Relaxed surfaces of Ta3C2Sb2 (R-3m)

Miller indices refer to the conventional cell with roughly a = 3.2 Å, c = 35.9 Å. A slab's termination, or an adsorbate's site, needn't be the most stable one. Unless it was free, the lattice is the bulk crystal's, which may come from another functional.

A (0001) slab (2 C, 2 Sb and 3 Ta atoms), relaxed in r2SCAN:
7
Lattice="3.2252 0 0 -1.6126 2.7931 0 0 0 24.3477" pbc="T T F"
Sb 0 0 7.451
Ta 0 1.862 9.757
C 1.613 0.931 10.867
Ta 0 0 12.174
C 0 1.862 13.48
Ta 1.613 0.931 14.59
Sb 0 0 16.897
